Relaxed point defects in CdInSbTe (R3m)

Each is one defect in a periodic cell, named by the atoms that it adds and removes. Nearby atoms may have rearranged, and its site needn't be the most stable one. Unless it was free, the lattice is the bulk crystal's, which may come from another functional.

One interstitial Sb atom (Cd14In14Sb15Te14, charge -2, atomic moments summing to 0.5 μB), loosely relaxed in r2SCAN+rVV10:
57
Lattice="-11.5153 3.989 0 -2.3031 11.967 0 -2.3031 -1.3297 -15.1043" pbc="T T T"
Cd -13.819 10.651 -15.086
Cd -9.064 10.714 -15.061
Cd -16.008 14.558 -15.101
Cd -4.515 2.663 -15.043
Cd -11.436 6.568 -15.048
Te -9.196 2.732 -12.437
Te -4.68 2.6 -12.272
Te -11.496 6.595 -12.26
Te -6.846 6.605 -12.34
Te -13.83 10.597 -12.301
Te -9.167 10.595 -12.279
Te -4.566 10.585 -12.301
Cd -11.5 12.04 -11.504
Cd -13.856 7.902 -11.35
Cd -9.138 7.896 -11.295
Cd -11.489 3.929 -11.226
Cd -6.944 3.985 -11.21
Cd -4.589 7.948 -11.209
Cd -6.853 11.913 -11.247
Sb -11.54 12.019 -8.722
Sb -2.416 3.85 -8.572
Sb -9.149 7.827 -8.524
Sb -6.875 11.891 -8.474
Sb -11.466 3.905 -8.448
Sb -6.96 3.933 -8.432
Sb -4.595 7.944 -8.432
In -11.555 9.209 -8.034
In -4.628 5.273 -7.555
In -9.196 13.2 -7.598
In -2.251 1.238 -7.529
In -6.916 9.264 -7.479
In -13.792 13.24 -7.412
In -9.211 5.222 -7.323
Sb -11.665 10.734 -5.609
Sb -10.086 8.422 -5.025
Sb -2.115 1.387 -4.706
Sb -4.758 5.227 -4.735
Sb -9.147 13.121 -4.726
Sb -6.671 9.3 -4.634
Sb -9.547 5.25 -4.499
Sb -13.73 13.069 -4.546
In -4.555 2.546 -3.978
In -7.101 6.547 -3.96
In -4.352 10.7 -3.894
In -11.42 14.553 -3.942
In -2.268 6.089 -3.835
In -8.974 10.561 -3.57
In -12.308 7.63 -3.495
Te -4.5 2.671 -1.066
Te -6.848 6.671 -1.065
Te -2.269 6.641 -0.95
Te -4.533 10.654 -1.002
Te -11.411 14.591 -1.031
Te -11.452 6.608 -0.898
Te -9.124 10.639 -0.755
Cd -6.809 4.007 -0.122
Cd -4.554 7.991 -0.031

Cd in place of one Te atom (Cd15In14Sb14Te13, charge -4), relaxed in r2SCAN+rVV10:
56
Lattice="-11.5153 3.989 0 -2.3031 11.967 0 -2.3031 -1.3297 -15.1043" pbc="T T T"
Cd -7.029 9.313 -14.236
Te -6.882 6.57 -12.474
Te -9.245 10.655 -12.503
Te -4.605 2.604 -12.352
Te -13.843 10.64 -12.35
Te -4.512 10.666 -12.434
Te -9.208 2.663 -12.314
Te -11.485 6.668 -12.343
Cd -9.117 8.007 -11.356
Cd -6.881 3.989 -11.266
Cd -13.821 7.961 -11.322
Cd -4.658 8.01 -11.324
Cd -11.494 11.935 -11.285
Cd -6.889 11.863 -11.329
Cd -11.512 4.002 -11.226
Sb -9.176 7.976 -8.554
Sb -6.905 3.969 -8.482
Sb -2.317 3.958 -8.524
Sb -4.596 8.022 -8.523
Sb -6.868 11.924 -8.528
Sb -11.546 11.991 -8.504
Sb -11.547 3.955 -8.447
In -9.227 5.316 -7.58
In -4.588 5.363 -7.593
In -11.496 9.304 -7.647
In -9.168 13.252 -7.583
In -2.305 1.335 -7.414
In -6.901 9.293 -7.433
In -13.803 13.279 -7.359
Sb -11.516 9.329 -4.8
Sb -9.256 5.331 -4.733
Sb -4.606 5.348 -4.747
Sb -9.209 13.283 -4.737
Sb -2.326 0.966 -4.576
Sb -6.589 9.471 -4.601
Sb -2.666 9.526 -4.523
In -4.49 2.648 -3.951
In -11.661 6.636 -3.956
In -6.944 6.763 -3.937
In -2.263 6.807 -3.937
In -9.099 10.552 -3.936
In -11.606 14.55 -3.943
In -4.568 10.63 -2.094
Te -4.643 2.777 -1.065
Te -2.312 6.529 -1.055
Te -11.419 6.642 -1.074
Te -9.318 10.695 -1.056
Te -6.968 6.641 -1.049
Te -11.478 14.631 -1.049
Cd -6.708 11.902 -0.684
Cd -4.586 8.208 -0.546
Cd -2.518 11.82 -0.415
Cd -2.228 3.875 -0.063
Cd -9.194 8.06 -0.052
Cd -11.625 11.984 -0.063
Cd -6.936 4.029 -0.011

Cd in place of one Te atom (Cd15In14Sb14Te13, charge -3, atomic moments summing to 0.5 μB), relaxed in r2SCAN+rVV10:
56
Lattice="-11.5153 3.989 0 -2.3031 11.967 0 -2.3031 -1.3297 -15.1043" pbc="T T T"
Cd -6.962 9.368 -14.171
Te -6.884 6.67 -12.523
Te -9.269 10.693 -12.463
Te -4.611 2.645 -12.37
Te -4.501 10.706 -12.422
Te -9.202 2.685 -12.329
Te -11.486 6.69 -12.345
Te -13.833 10.636 -12.342
Cd -6.884 4.023 -11.308
Cd -13.825 7.959 -11.293
Cd -9.145 8.044 -11.344
Cd -4.617 8.045 -11.325
Cd -6.891 11.903 -11.334
Cd -11.524 11.978 -11.261
Cd -11.483 4.042 -11.226
Sb -2.324 3.921 -8.493
Sb -11.537 3.959 -8.452
Sb -6.911 4 -8.516
Sb -9.185 7.975 -8.546
Sb -4.614 8.01 -8.526
Sb -6.889 11.928 -8.531
Sb -11.548 11.982 -8.486
In -6.878 1.316 -7.605
In -9.226 5.322 -7.571
In -4.585 5.351 -7.588
In -11.51 9.29 -7.648
In -2.311 1.279 -7.408
In -6.91 9.297 -7.444
In -13.818 13.277 -7.412
Sb -11.526 9.308 -4.805
Sb -9.213 13.283 -4.755
Sb -9.253 5.325 -4.728
Sb -4.603 5.33 -4.737
Sb -6.588 9.471 -4.611
Sb -2.62 9.5 -4.574
Sb -2.328 0.949 -4.535
In -6.938 6.762 -3.961
In -9.106 10.543 -3.986
In -4.502 2.627 -3.941
In -11.654 6.622 -3.942
In -2.261 6.791 -3.949
In -11.59 14.551 -3.94
In -4.426 10.611 -2.171
Te -4.583 2.612 -1.053
Te -6.975 6.558 -1.067
Te -2.357 6.635 -1.056
Te -11.467 6.698 -1.062
Te -9.328 10.636 -1.093
Te -11.477 14.639 -1.046
Cd -4.732 8.202 -0.522
Cd -6.758 11.727 -0.539
Cd -2.489 11.889 -0.384
Cd -2.28 3.966 -0.078
Cd -11.596 11.997 -0.05
Cd -6.859 3.919 -0.025
Cd -9.179 8.008 -0.047

Cd in place of one Sb atom (Cd15In14Sb13Te14, charge +3), loosely relaxed in r2SCAN+rVV10:
56
Lattice="-11.5153 3.989 0 -2.3031 11.967 0 -2.3031 -1.3297 -15.1043" pbc="T T T"
Cd -4.61 2.653 -15.094
Te -9.208 2.625 -12.354
Te -4.598 2.666 -12.316
Te -11.591 6.61 -12.302
Te -6.847 6.601 -12.328
Te -13.856 10.65 -12.345
Te -9.2 10.705 -12.321
Te -4.588 10.661 -12.333
Cd -9.21 7.971 -12.052
Cd -6.93 3.927 -11.367
Cd -4.595 8.037 -11.359
Cd -11.569 11.943 -11.377
Cd -4.543 0.017 -11.348
Cd -11.461 3.938 -11.338
Cd -13.848 8.036 -11.339
Sb -6.851 4.041 -8.572
Sb -4.576 7.896 -8.571
Sb -11.442 11.979 -8.586
Sb -6.96 12.07 -8.561
Sb -11.525 3.939 -8.548
Sb -2.299 3.955 -8.547
In -2.282 1.31 -7.562
In -13.795 13.222 -7.594
In -6.932 1.409 -7.528
In -9.202 4.986 -7.453
In -4.575 5.3 -7.497
In -6.538 9.544 -7.48
In -11.793 9.484 -7.45
Cd -9.185 7.996 -7.108
Sb -13.823 13.279 -4.76
Sb -2.33 1.312 -4.736
Sb -9.226 5.319 -4.65
Sb -4.598 5.296 -4.688
Sb -6.949 9.296 -4.685
Sb -9.216 13.327 -4.711
Sb -11.541 9.307 -4.64
In -4.593 2.648 -3.784
In -11.56 6.625 -3.79
In -6.877 6.628 -3.788
In -2.338 6.679 -3.768
In -4.567 10.642 -3.816
In -9.229 10.689 -3.791
In -11.531 14.585 -3.789
Te -4.616 2.674 -0.967
Te -11.542 6.635 -0.971
Te -2.288 6.638 -0.955
Te -6.928 6.669 -0.964
Te -9.212 10.635 -0.963
Te -4.634 10.625 -0.986
Te -11.539 14.64 -0.972
Cd -6.921 4.001 -0.032
Cd -9.25 7.968 -0.003
Cd -4.586 7.962 -0.026
Cd -11.505 11.983 -0.022
Cd -6.911 11.993 -0.018
Cd -2.333 11.956 -0.014

In in place of one Te atom (Cd14In15Sb14Te13, charge -3), relaxed in r2SCAN+rVV10:
56
Lattice="-11.5153 3.989 0 -2.3031 11.967 0 -2.3031 -1.3297 -15.1043" pbc="T T T"
Cd -9.247 2.708 -15.087
Te -9.264 10.662 -12.372
Te -4.6 2.598 -12.324
Te -9.209 2.659 -12.292
Te -6.886 6.548 -12.318
Te -11.499 6.663 -12.317
Te -13.846 10.65 -12.333
Te -4.503 10.67 -12.26
Cd -9.137 8.004 -11.371
Cd -13.828 7.978 -11.332
Cd -4.651 7.992 -11.305
Cd -11.503 11.941 -11.276
Cd -6.904 11.867 -11.32
Cd -11.471 4.019 -11.199
Cd -6.879 3.953 -11.243
Sb -9.208 7.963 -8.561
Sb -6.91 3.952 -8.46
Sb -2.324 3.987 -8.534
Sb -4.613 7.991 -8.506
Sb -6.904 11.943 -8.519
Sb -11.537 11.971 -8.493
Sb -11.512 3.985 -8.424
In -4.603 5.341 -7.573
In -11.502 9.295 -7.621
In -2.312 1.347 -7.531
In -9.193 5.33 -7.547
In -6.925 9.293 -7.535
In -13.812 13.281 -7.486
In -9.193 13.257 -7.55
Sb -11.518 9.309 -4.771
Sb -2.313 1.198 -4.7
Sb -9.223 5.309 -4.705
Sb -4.619 5.351 -4.728
Sb -6.805 9.365 -4.703
Sb -9.193 13.284 -4.706
Sb -13.953 13.372 -4.665
In -4.536 2.68 -3.869
In -11.568 6.643 -3.868
In -2.273 6.707 -3.861
In -11.539 14.576 -3.852
In -6.932 6.705 -3.828
In -9.173 10.594 -3.846
In -4.625 10.647 -3.194
Te -4.641 2.801 -1.017
Te -2.331 6.483 -1.011
Te -11.368 6.642 -1.02
Te -6.96 6.659 -0.98
Te -9.339 10.743 -1.001
Te -11.481 14.63 -0.997
In -4.652 10.654 -0.463
Cd -6.891 12.032 -0.213
Cd -4.559 8.028 -0.136
Cd -2.19 3.826 -0.02
Cd -9.172 8.118 -0.015
Cd -2.36 11.916 -0.049
Cd -11.685 11.983 -0.033

In in place of one Te atom (Cd14In15Sb14Te13, charge +2, atomic moments summing to 0.5 μB), relaxed in r2SCAN+rVV10:
56
Lattice="-11.5153 3.989 0 -2.3031 11.967 0 -2.3031 -1.3297 -15.1043" pbc="T T T"
Cd -4.71 10.544 -15.024
Te -9.11 2.65 -12.407
Te -4.503 2.74 -12.411
Te -11.467 6.715 -12.396
Te -6.83 6.732 -12.394
In -5.83 9.939 -12.371
Te -13.702 10.669 -12.425
Te -9.142 10.671 -12.412
Cd -6.821 3.969 -11.307
Cd -13.725 8.03 -11.293
Cd -9.178 8.024 -11.294
Cd -11.49 12.016 -11.257
Cd -4.948 0.36 -11.057
Cd -10.966 4.285 -11.123
Cd -4.431 7.473 -11.026
Sb -11.518 3.98 -8.466
Sb -6.894 4.023 -8.53
Sb -2.292 4.046 -8.531
Sb -9.23 7.956 -8.532
Sb -11.447 11.951 -8.501
Sb -4.588 8.02 -8.376
Sb -6.888 11.994 -8.385
In -2.257 1.416 -7.595
In -9.186 5.322 -7.566
In -4.589 5.322 -7.558
In -11.487 9.304 -7.566
In -6.96 9.302 -7.603
In -13.715 13.287 -7.582
In -6.895 1.394 -7.549
Sb -2.284 1.352 -4.759
Sb -6.929 9.307 -4.774
Sb -9.203 5.332 -4.733
Sb -4.597 5.32 -4.731
Sb -11.503 9.293 -4.727
Sb -13.792 13.305 -4.749
Sb -9.228 13.323 -4.718
In -4.602 10.643 -3.968
In -4.587 2.66 -3.879
In -6.885 6.662 -3.873
In -2.277 6.658 -3.885
In -9.201 10.658 -3.876
In -9.208 2.691 -3.823
In -11.492 6.644 -3.815
Te -4.665 10.597 -1.121
Te -4.626 2.656 -1.036
Te -11.521 6.555 -0.957
Te -2.305 6.62 -1.037
Te -6.923 6.653 -1.029
Te -9.242 10.624 -1.029
Te -11.579 14.659 -0.973
Cd -2.302 3.95 -0.108
Cd -6.929 3.992 -0.105
Cd -9.23 7.959 -0.088
Cd -4.597 7.959 -0.116
Cd -11.538 11.979 -0.124
Cd -6.927 11.955 -0.13

In in place of one Sb atom (Cd14In15Sb13Te14, charge -2), relaxed in r2SCAN+rVV10:
56
Lattice="-11.5153 3.989 0 -2.3031 11.967 0 -2.3031 -1.3297 -15.1043" pbc="T T T"
Cd -9.195 2.628 -15.099
Cd -13.792 2.685 -15.099
Te -4.618 2.687 -12.362
Te -11.546 6.629 -12.355
Te -9.214 2.64 -12.312
Te -6.916 6.653 -12.334
Te -13.815 10.631 -12.334
Te -9.218 10.642 -12.336
Te -4.602 10.644 -12.316
Cd -4.61 0.03 -11.319
Cd -11.507 3.987 -11.272
Cd -6.915 3.997 -11.287
Cd -13.822 7.974 -11.288
Cd -9.244 7.965 -11.33
Cd -4.592 7.965 -11.306
Cd -11.512 11.951 -11.266
Sb -9.201 7.983 -8.563
Sb -6.913 11.946 -8.552
Sb -11.512 3.979 -8.494
Sb -6.917 3.994 -8.507
Sb -2.303 3.981 -8.505
Sb -4.624 7.984 -8.542
Sb -11.51 11.961 -8.489
In -6.874 1.334 -7.581
In -2.312 1.316 -7.585
In -9.208 5.348 -7.575
In -4.594 5.339 -7.587
In -11.487 9.292 -7.575
In -13.824 13.277 -7.573
In -6.906 9.306 -7.506
In -6.913 9.296 -4.78
Sb -2.224 1.278 -4.732
Sb -9.196 5.333 -4.723
Sb -4.658 5.261 -4.737
Sb -11.515 9.386 -4.725
Sb -13.825 13.312 -4.722
Sb -9.221 13.308 -4.73
In -4.536 2.603 -3.918
In -9.205 2.678 -3.895
In -2.353 6.642 -3.931
In -11.487 6.715 -3.915
In -6.886 6.749 -3.87
In -9.09 10.621 -3.893
In -4.689 10.564 -3.862
Te -4.599 2.643 -1.034
Te -6.909 6.601 -0.971
Te -11.515 6.666 -1.033
Te -2.323 6.661 -1.042
Te -9.243 10.664 -0.994
Te -4.567 10.659 -0.967
Te -11.514 14.631 -1.015
Cd -2.304 4.004 -0.045
Cd -9.195 7.994 -0.042
Cd -4.62 7.984 -0.019
Cd -6.907 11.947 -0.021
Cd -11.53 11.967 -0.013

In in place of one Sb atom (Cd14In15Sb13Te14, charge -1, atomic moments summing to 0.6 μB), relaxed in r2SCAN+rVV10:
56
Lattice="-11.5153 3.989 0 -2.3031 11.967 0 -2.3031 -1.3297 -15.1043" pbc="T T T"
Cd -9.189 2.634 -15.101
Cd -13.786 2.697 -15.099
Te -4.613 2.679 -12.359
Te -9.212 2.648 -12.318
Te -11.545 6.63 -12.343
Te -6.915 6.645 -12.335
Te -13.812 10.632 -12.332
Te -9.218 10.644 -12.328
Te -4.597 10.648 -12.322
Cd -4.604 0.022 -11.329
Cd -11.504 3.987 -11.284
Cd -6.907 3.989 -11.295
Cd -13.824 7.975 -11.294
Cd -9.239 7.964 -11.345
Cd -4.592 7.969 -11.336
Cd -11.514 11.961 -11.278
Sb -9.207 7.97 -8.571
Sb -4.614 7.976 -8.569
Sb -6.908 11.94 -8.553
Sb -11.515 3.977 -8.503
Sb -6.914 3.976 -8.508
Sb -2.303 3.984 -8.505
Sb -11.52 11.958 -8.495
In -2.312 1.317 -7.593
In -9.209 5.332 -7.592
In -4.602 5.337 -7.599
In -11.485 9.291 -7.584
In -6.902 9.277 -7.556
In -13.832 13.282 -7.579
In -9.185 13.277 -7.589
In -6.878 9.311 -4.831
Sb -2.25 1.327 -4.744
Sb -9.204 5.285 -4.741
Sb -4.662 5.341 -4.749
Sb -11.5 9.365 -4.732
Sb -9.171 13.241 -4.737
Sb -13.836 13.337 -4.728
In -4.566 2.66 -3.904
In -11.486 6.691 -3.901
In -2.334 6.671 -3.904
In -11.478 14.583 -3.872
In -6.968 6.728 -3.84
In -9.109 10.556 -3.786
In -4.704 10.622 -3.836
Te -4.597 2.657 -1.035
Te -6.914 6.626 -0.973
Te -11.512 6.669 -1.034
Te -2.321 6.659 -1.035
Te -4.564 10.667 -0.964
Te -11.507 14.636 -1.012
Te -9.237 10.671 -0.939
Cd -2.298 4.001 -0.038
Cd -9.206 7.987 -0.021
Cd -4.613 7.993 -0.015
Cd -11.552 11.981 -0.003
Cd -6.886 11.966 -0.008

In in place of one Cd atom (Cd13In15Sb14Te14, charge -1), relaxed in r2SCAN+rVV10:
56
Lattice="-11.5153 3.989 0 -2.3031 11.967 0 -2.3031 -1.3297 -15.1043" pbc="T T T"
In -3.776 -0.479 -14.579
Te -9.142 2.614 -12.39
Te -4.528 2.554 -12.352
Te -11.447 6.602 -12.371
Te -6.832 6.569 -12.344
Te -4.457 10.522 -12.282
Te -13.748 10.577 -12.343
Te -9.117 10.586 -12.338
Cd -11.426 11.926 -11.356
Cd -11.413 3.939 -11.317
Cd -6.815 3.901 -11.339
Cd -13.752 7.899 -11.335
Cd -9.137 7.91 -11.343
Cd -4.525 7.889 -11.272
Cd -6.743 11.836 -11.211
Sb -9.193 7.931 -8.555
Sb -11.484 11.955 -8.568
Sb -11.497 3.981 -8.525
Sb -6.881 3.953 -8.549
Sb -2.282 3.955 -8.537
Sb -4.6 7.945 -8.491
Sb -6.89 11.952 -8.442
In -11.477 9.299 -7.653
In -6.897 1.322 -7.573
In -9.17 5.281 -7.607
In -4.575 5.29 -7.603
In -6.91 9.274 -7.59
In -13.778 13.28 -7.635
In -2.262 1.32 -7.535
Sb -9.201 5.277 -4.763
Sb -11.508 9.335 -4.809
Sb -6.949 9.295 -4.756
Sb -13.782 13.307 -4.786
Sb -2.275 1.322 -4.685
Sb -4.606 5.307 -4.75
Sb -9.235 13.332 -4.717
In -6.908 6.637 -3.851
In -11.449 6.697 -3.882
In -2.293 6.667 -3.887
In -4.602 10.583 -3.883
In -4.586 2.659 -3.816
In -9.215 10.672 -3.83
In -11.518 14.63 -3.694
Te -11.334 6.823 -1.093
Te -4.699 10.385 -1.093
Te -4.663 2.74 -0.976
Te -6.951 6.586 -1.007
Te -2.232 6.643 -1.042
Te -9.262 10.829 -0.991
Te -11.911 14.831 -0.909
Cd -7.145 3.903 -0.078
Cd -2.227 3.989 -0.072
Cd -9.108 8.192 -0.052
Cd -6.839 11.992 -0.065
Cd -4.595 7.771 -0.028
Cd -11.598 12.212 -0.014

In in place of one Cd atom (Cd31In33Sb32Te32, charge +1), relaxed in r2SCAN+rVV10:
128
Lattice="-18.4244 0 0 -9.2122 -15.956 0 -9.2122 5.3187 15.1043" pbc="T T T"
Cd -0.002 -0.003 -0.001
Te -25.33 -11.983 2.775
Te -20.71 -11.97 2.784
Te -16.143 -11.969 2.786
Te -11.529 -11.979 2.774
Te -23.048 -7.994 2.766
Te -18.435 -8.006 2.782
Te -13.823 -7.981 2.766
Te -9.221 -7.989 2.775
Te -20.727 -4.014 2.778
Te -16.135 -4.003 2.773
Te -11.523 -3.994 2.774
Te -6.91 -3.999 2.774
Te -18.43 -0.012 2.777
Te -13.821 0 2.773
Te -9.214 -0.015 2.765
Te -4.609 -0.003 2.774
Cd -27.64 -10.644 3.794
Cd -23.055 -10.627 3.814
In -18.427 -10.643 3.839
Cd -13.797 -10.613 3.811
Cd -25.349 -6.651 3.796
Cd -20.779 -6.659 3.814
Cd -16.097 -6.647 3.811
Cd -11.513 -6.647 3.796
Cd -23.032 -2.669 3.794
Cd -18.432 -2.666 3.799
Cd -13.824 -2.664 3.793
Cd -9.214 -2.676 3.795
Cd -20.727 1.323 3.799
Cd -16.128 1.319 3.799
Cd -11.504 1.287 3.81
Cd -6.919 1.284 3.811
Sb -23.041 -10.655 6.591
Sb -13.808 -10.652 6.589
Sb -27.635 -10.647 6.582
Sb -25.334 -6.652 6.582
Sb -11.517 -6.651 6.582
Sb -20.725 -6.637 6.59
Sb -16.129 -6.634 6.588
Sb -23.026 -2.66 6.582
Sb -18.427 -2.655 6.583
Sb -13.824 -2.658 6.581
Sb -9.212 -2.663 6.582
Sb -20.722 1.324 6.584
Sb -16.128 1.323 6.584
Sb -11.533 1.321 6.588
Sb -6.895 1.323 6.588
Sb -18.426 -10.644 6.651
In -27.638 -13.304 7.504
In -13.805 -13.31 7.509
In -25.344 -9.309 7.503
In -20.778 -9.285 7.508
In -16.073 -9.282 7.503
In -11.504 -9.308 7.502
In -23.042 -5.317 7.504
In -18.429 -5.305 7.51
In -13.811 -5.315 7.501
In -9.214 -5.324 7.498
In -20.728 -1.333 7.504
In -16.126 -1.334 7.503
In -11.517 -1.347 7.502
In -6.909 -1.346 7.501
In -13.835 2.643 7.512
In -9.216 2.595 7.502
Sb -29.939 -9.311 10.354
Sb -25.33 -9.312 10.355
Sb -20.719 -9.31 10.363
Sb -16.126 -9.308 10.358
Sb -27.636 -5.316 10.353
Sb -23.024 -5.315 10.356
Sb -18.425 -5.312 10.357
Sb -13.823 -5.315 10.354
Sb -25.328 -1.322 10.353
Sb -20.723 -1.325 10.353
Sb -16.125 -1.327 10.353
Sb -11.519 -1.322 10.354
Sb -23.025 2.66 10.356
Sb -18.424 2.657 10.353
Sb -13.822 2.658 10.359
Sb -9.21 2.669 10.358
In -27.636 -7.979 11.243
In -25.333 -3.986 11.241
In -11.517 -3.987 11.242
In -29.935 -11.971 11.254
In -25.339 -11.973 11.254
In -20.736 -11.973 11.259
In -16.112 -11.97 11.256
In -23.034 -7.975 11.258
In -18.423 -7.968 11.258
In -13.813 -7.975 11.255
In -20.726 -3.981 11.254
In -16.125 -3.983 11.253
In -23.023 0.001 11.253
In -18.425 0 11.256
In -13.827 -0.002 11.254
In -9.212 -0.005 11.255
Te -32.239 -7.979 14.114
Te -27.637 -7.991 14.104
Te -23.039 -7.978 14.117
Te -18.427 -7.987 14.104
Te -29.953 -3.986 14.104
Te -25.327 -3.983 14.102
Te -20.726 -3.995 14.101
Te -16.132 -3.996 14.101
Te -27.64 -0.006 14.115
Te -23.031 0.002 14.1
Te -18.428 -0.004 14.102
Te -13.825 -0.001 14.101
Te -25.338 3.987 14.103
Te -20.732 3.983 14.101
Te -16.121 3.98 14.1
Te -11.517 3.983 14.105
Cd -29.924 -6.639 15.069
Cd -25.351 -6.634 15.073
Cd -20.726 -6.648 15.098
Cd -16.125 -6.649 15.099
Cd -27.64 -2.676 15.069
Cd -23.017 -2.65 15.09
Cd -18.427 -2.657 15.099
Cd -13.838 -2.654 15.089
Cd -25.33 1.33 15.098
Cd -20.725 1.328 15.098
Cd -16.127 1.326 15.098
Cd -11.523 1.327 15.102
Cd -23.03 5.314 15.097
Cd -18.424 5.303 15.088
Cd -13.821 5.313 15.097

Te in place of one Sb atom (Cd32In32Sb31Te33, charge +1), relaxed in r2SCAN+rVV10:
128
Lattice="-18.4244 0 0 -9.2122 -15.956 0 -9.2122 5.3187 15.1043" pbc="T T T"
Te -25.339 -11.974 2.774
Te -20.739 -11.98 2.787
Te -16.116 -11.975 2.783
Te -11.514 -11.974 2.772
Te -23.043 -7.978 2.764
Te -18.426 -7.969 2.782
Te -13.812 -7.976 2.766
Te -9.215 -7.981 2.771
Te -20.73 -3.99 2.773
Te -16.124 -3.987 2.772
Te -11.516 -3.994 2.771
Te -6.911 -3.995 2.77
Te -18.427 -0.004 2.776
Te -13.823 -0.008 2.773
Te -9.211 -0.018 2.764
Te -4.605 -0.007 2.774
Cd -18.427 -10.636 3.707
Cd -27.638 -10.632 3.791
Cd -23.046 -10.627 3.773
Cd -13.804 -10.626 3.772
Cd -20.748 -6.643 3.773
Cd -16.104 -6.641 3.774
Cd -11.509 -6.645 3.791
Cd -6.918 -6.646 3.79
Cd -23.037 -2.664 3.791
Cd -18.426 -2.659 3.792
Cd -13.812 -2.665 3.79
Cd -9.212 -2.672 3.79
Cd -20.727 1.328 3.792
Cd -16.122 1.327 3.791
Cd -11.51 1.305 3.773
Cd -6.913 1.311 3.773
Sb -23.044 -10.666 6.565
Sb -13.798 -10.654 6.563
Sb -27.632 -10.642 6.579
Te -18.426 -10.646 6.613
Sb -25.332 -6.651 6.574
Sb -20.716 -6.624 6.563
Sb -16.131 -6.616 6.564
Sb -11.508 -6.644 6.576
Sb -23.023 -2.658 6.578
Sb -13.819 -2.658 6.578
Sb -9.206 -2.664 6.575
Sb -18.425 -2.648 6.58
Sb -20.717 1.329 6.58
Sb -16.125 1.325 6.578
Sb -11.538 1.317 6.563
Sb -6.875 1.326 6.564
In -32.218 -13.304 7.52
In -27.632 -13.297 7.506
In -25.337 -9.304 7.502
In -11.501 -9.298 7.501
In -20.835 -9.249 7.54
In -16.011 -9.241 7.537
In -23.042 -5.319 7.5
In -18.429 -5.294 7.519
In -13.803 -5.317 7.504
In -9.206 -5.322 7.502
In -11.507 -1.352 7.504
In -20.729 -1.329 7.506
In -16.119 -1.333 7.506
In -6.909 -1.343 7.501
In -9.211 2.528 7.539
In -13.833 2.638 7.517
Sb -29.933 -9.308 10.353
Sb -25.332 -9.31 10.353
Sb -20.718 -9.309 10.382
Sb -16.124 -9.307 10.379
Sb -27.631 -5.316 10.351
Sb -23.024 -5.309 10.352
Sb -18.423 -5.297 10.362
Sb -13.817 -5.309 10.354
Sb -25.323 -1.323 10.352
Sb -20.719 -1.322 10.354
Sb -16.122 -1.323 10.354
Sb -11.518 -1.329 10.355
Sb -23.011 2.656 10.363
Sb -18.419 2.657 10.354
Sb -13.827 2.654 10.361
Sb -9.209 2.67 10.381
In -27.633 -7.972 11.248
In -25.335 -3.987 11.246
In -29.925 -11.964 11.257
In -25.34 -11.966 11.256
In -20.749 -11.98 11.266
In -16.095 -11.977 11.262
In -23.044 -7.966 11.252
In -13.801 -7.967 11.253
In -18.421 -7.948 11.263
In -20.732 -3.977 11.259
In -16.115 -3.978 11.257
In -11.507 -3.992 11.25
In -23.023 -0.006 11.257
In -18.422 0.002 11.259
In -13.821 -0.007 11.256
In -9.21 -0.017 11.252
Te -32.242 -7.981 14.103
Te -27.637 -7.984 14.099
Te -23.031 -7.98 14.102
Te -18.425 -7.981 14.104
Te -29.943 -3.991 14.101
Te -25.33 -3.988 14.097
Te -20.726 -3.989 14.103
Te -16.125 -3.99 14.101
Te -27.636 -0.002 14.102
Te -23.027 -0.001 14.1
Te -18.425 -0.002 14.102
Te -13.821 -0.002 14.101
Te -25.334 3.987 14.104
Te -20.726 3.983 14.101
Te -16.12 3.982 14.1
Te -11.516 3.986 14.107
Cd -23.036 -10.638 15.097
Cd -29.934 -6.647 15.097
Cd -25.337 -6.644 15.092
Cd -20.728 -6.643 15.095
Cd -16.118 -6.643 15.096
Cd -27.635 -2.665 15.092
Cd -23.026 -2.657 15.089
Cd -18.424 -2.655 15.098
Cd -13.821 -2.658 15.088
Cd -25.327 1.326 15.095
Cd -20.723 1.328 15.097
Cd -16.123 1.327 15.097
Cd -11.519 1.324 15.097
Cd -23.022 5.317 15.095
Cd -18.421 5.314 15.088
Cd -9.211 5.319 15.101
